Relaxed structures from a DFT study of these cases:
- the sublimation Sn2(NEt2)2(Me)4Cl2(s) → Sn2(NEt2)2(Me)4Cl2(g); molecular crystal, 4 formula units per primitive cell
- the sublimation 1/2 Sn2(NEt2)2(Me)4Cl2(s) → SnC6ClH16N(g); molecular crystal, 4 formula units per primitive cell
- solid Sn2(NEt2)2(Me)4Cl2; molecular crystal, 4 formula units per primitive cell
- gaseous Sn2(NEt2)2(Me)4Cl2; 4 formula units per primitive cell
- gaseous SnC6ClH16N, the monomer of Sn2(NEt2)2(Me)4Cl2; 4 formula units per primitive cell

They can include metastable forms, forms that only their symmetry keeps from distorting, and reference structures, such as a clean host or a free molecule. Many lattices were held, and may come from another functional.

The crystal (SnC6ClH16N), relaxed in rev-vdW-DF2 with the lattice free:
{"group": "C2/c", "cell": {"a": 15.777, "b": 10.167, "c": 23.76, "beta": 93.09}, "sites": [["C", "8f", 0.0191, 0.0441, 0.613], ["C", "8f", 0.0257, 0.1312, 0.8456], ["C", "8f", 0.0535, 0.2116, 0.1751], ["C", "8f", 0.0997, 0.4677, 0.3016], ["C", "8f", 0.1024, 0.4852, 0.4529], ["C", "8f", 0.1034, 0.0841, 0.1837], ["C", "8f", 0.1354, 0.3191, 0.5935], ["C", "8f", 0.1513, 0.387, 0.4188], ["C", "8f", 0.1695, 0.0558, 0.4962], ["C", "8f", 0.1703, 0.4666, 0.8379], ["C", "8f", 0.1908, 0.1774, 0.7435], ["C", "8f", 0.2436, 0.2612, 0.0816], ["Cl", "8f", 0.0501, 0.2069, 0.0216], ["Cl", "8f", 0.186, 0.1286, 0.3325], ["H", "8f", 0.0092, 0.2236, 0.6637], ["H", "8f", 0.0147, 0.1936, 0.3338], ["H", "8f", 0.02, 0.0439, 0.3963], ["H", "8f", 0.0231, 0.0956, 0.5725], ["H", "8f", 0.0357, 0.0802, 0.8057], ["H", "8f", 0.0426, 0.4494, 0.3252], ["H", "8f", 0.0579, 0.4316, 0.4786], ["H", "8f", 0.0602, 0.2691, 0.2144], ["H", "8f", 0.0646, 0.4456, 0.9261], ["H", "8f", 0.077, 0.2716, 0.1405], ["H", "8f", 0.0772, 0.0285, 0.2187], ["H", "8f", 0.0813, 0.4673, 0.7659], ["H", "8f", 0.0826, 0.2732, 0.5689], ["H", "8f", 0.0891, 0.1568, 0.8641], ["H", "8f", 0.1028, 0.0862, 0.4899], ["H", "8f", 0.1068, 0.3249, 0.3931], ["H", "8f", 0.1126, 0.4027, 0.6179], ["H", "8f", 0.1204, 0.3729, 0.2847], ["H", "8f", 0.1297, 0.2194, 0.7545], ["H", "8f", 0.1444, 0.3788, 0.8582], ["H", "8f", 0.1445, 0.4557, 0.9816], ["H", "8f", 0.169, 0.1077, 0.1982], ["H", "8f", 0.1835, 0.3557, 0.5657], ["H", "8f", 0.186, 0.318, 0.4473], ["H", "8f", 0.1885, 0.0043, 0.4582], ["H", "8f", 0.1928, 0.2443, 0.9351], ["H", "8f", 0.1959, 0.0762, 0.7595], ["H", "8f", 0.205, 0.3368, 0.0595], ["H", "8f", 0.2101, 0.142, 0.5042], ["H", "8f", 0.2189, 0.4305, 0.8103], ["H", "8f", 0.2432, 0.2375, 0.7616], ["H", "8f", 0.2489, 0.2841, 0.1269], ["N", "8f", 0.1063, 0.0041, 0.6336], ["N", "8f", 0.2137, 0.4495, 0.3822], ["Sn", "8f", 0.1769, 0.0782, 0.0662], ["Sn", "8f", 0.2002, 0.1893, 0.6535]]}

A free molecule (12 C, 2 Cl, 32 H, 2 N and 2 Sn atoms), relaxed in rev-vdW-DF2:
50
pbc="F F F"
H -2.937 2.445 2.756
H -1.398 1.608 3.05
H -2.913 0.68 2.906
H -3.439 -1.091 -0.743
H -4.112 -0.516 0.792
H -3.704 -2.233 0.605
H 2.467 -3.604 0.032
H 2.742 -2.2 1.102
H 3.52 -2.274 -0.487
H 3.548 0.434 -3.07
H 1.79 0.244 -3.252
H 2.811 -1.162 -2.854
H -3.142 1.434 0.495
H -1.681 2.387 0.644
H -1.982 -1.107 1.982
H -1.315 -1.787 0.506
H 1.282 -2.193 -1.621
H 0.464 -2.227 -0.067
H 2.468 1.323 -1.049
H 3.428 -0.083 -0.642
H -1.241 -2.184 -2.105
H -0.089 -1.512 -3.303
H -1.848 -1.132 -3.426
H -0.727 3.12 -1.86
H 0.275 2.363 -3.126
H 0.96 2.603 -1.485
H 1.386 -1.044 3.664
H 0.351 -2.012 2.564
H -0.381 -0.702 3.545
H 1.998 2.877 1.205
H 0.833 2.864 2.555
H 0.231 3.015 0.872
Cl -3.085 1.289 -2.238
Cl 3.438 0.375 2.057
C -2.356 1.543 2.511
C -3.384 -1.211 0.348
C 2.595 -2.51 0.058
C 2.665 -0.087 -2.67
C -2.162 1.463 0.999
C -1.97 -0.987 0.885
C 1.368 -1.854 -0.575
C 2.521 0.232 -1.184
C -1.012 -1.32 -2.743
C 0.052 2.371 -2.05
C 0.517 -1.017 2.998
C 0.994 2.561 1.512
N -1.324 0.316 0.557
N 1.314 -0.364 -0.552
Sn -0.825 0.465 -1.542
Sn 1.009 0.403 1.447

A free molecule (12 C, 2 Cl, 32 H, 2 N and 2 Sn atoms), relaxed in rev-vdW-DF2:
50
pbc="F F F"
H -2.952 -3.626 -0.581
H -1.237 -3.361 -0.967
H -2.511 -2.653 -1.994
H -3.214 1.32 -1.256
H -3.75 -0.223 -1.943
H -3.014 0.996 -3.002
H 3.284 0.477 -1.581
H 3.801 1.723 -0.435
H 3.179 2.204 -2.028
H 2.848 2.08 3.119
H 1.219 2.476 2.53
H 2.651 2.878 1.55
H -3.282 -1.221 -0.047
H -2.064 -1.94 0.982
H -1.389 -0.817 -2.543
H -0.822 0.749 -1.982
H 1.451 2.618 -0.314
H 0.92 1.441 -1.506
H 1.834 0 2.324
H 3.18 0.427 1.281
H -1.064 3.023 -0.688
H -0.29 3.538 0.844
H -2.086 3.413 0.734
H -0.118 0.804 3.621
H -0.193 -0.853 2.945
H -1.698 -0.043 3.504
H 2.113 -2.189 -2.655
H 1.144 -0.713 -2.975
H 0.318 -2.294 -2.795
H 1.316 -2.639 2.051
H 0.971 -3.831 0.778
H -0.386 -2.909 1.514
Cl -3.602 0.986 1.533
Cl 3.533 -1.881 -0.058
C -2.23 -2.884 -0.956
C -2.966 0.547 -1.998
C 3.053 1.483 -1.204
C 2.215 2.122 2.22
C -2.265 -1.648 -0.06
C -1.569 -0.036 -1.785
C 1.624 1.589 -0.671
C 2.165 0.738 1.577
C -1.132 2.986 0.407
C -0.722 0.104 3.029
C 1.163 -1.68 -2.456
C 0.661 -2.865 1.2
N -1.276 -0.604 -0.437
N 1.239 0.642 0.415
Sn -1.14 0.934 1.079
Sn 1.09 -1.391 -0.318

A free molecule (6 C, 1 Cl, 16 H, 1 N and 1 Sn atoms), relaxed in rev-vdW-DF2:
25
pbc="F F F"
H -2.317 -1.713 -2.433
H -2.606 -0.093 -1.734
H -2.781 -1.554 -0.729
H 0.577 -1.756 1.946
H -0.768 -2.632 1.177
H -0.977 -1.956 2.805
H -0.311 -2.011 -0.969
H -0.154 -0.623 -2.051
H -2.128 -0.497 1.135
H -0.826 0.363 1.946
H 1.436 1.663 2.557
H 0.471 2.864 1.631
H 2.265 2.89 1.554
H 1.985 0.801 -2.678
H 2.585 2.336 -1.984
H 0.847 2.166 -2.402
Cl 3.134 -0.653 0.374
N -0.45 -0.07 -0.06
C -2.189 -1.092 -1.533
C -0.517 -1.775 1.821
C -0.706 -0.993 -1.17
C -1.026 -0.455 1.232
C 1.379 2.247 1.63
C 1.735 1.644 -2.022
Sn 1.344 0.9 -0.044

A free molecule (6 C, 1 Cl, 16 H, 1 N and 1 Sn atoms), relaxed in rev-vdW-DF2:
25
pbc="F F F"
H -1.971 -1.372 2.839
H -1.102 -2.397 1.676
H -2.192 -1.124 1.085
H 1.6 -1.069 -1.837
H 2.769 -2.139 -1.051
H 2.822 -0.385 -0.721
H -0.684 0.629 2.15
H 0.421 -0.646 2.671
H 0.541 -2.309 0.047
H 1.792 -1.739 1.17
H 0.45 2.697 -2.63
H 1.247 1.125 -2.957
H 1.819 2.155 -1.602
H -2.406 2.723 -0.719
H -1.42 2.821 0.775
H -2.656 1.532 0.594
Cl -1.675 -0.653 -2.268
N 0.458 -0.241 0.624
C -1.455 -1.373 1.866
C 2.152 -1.241 -0.899
C -0.298 -0.367 1.874
C 1.205 -1.449 0.275
C 0.941 1.828 -2.174
C -1.91 2.14 0.067
Sn -0.45 0.854 -0.853
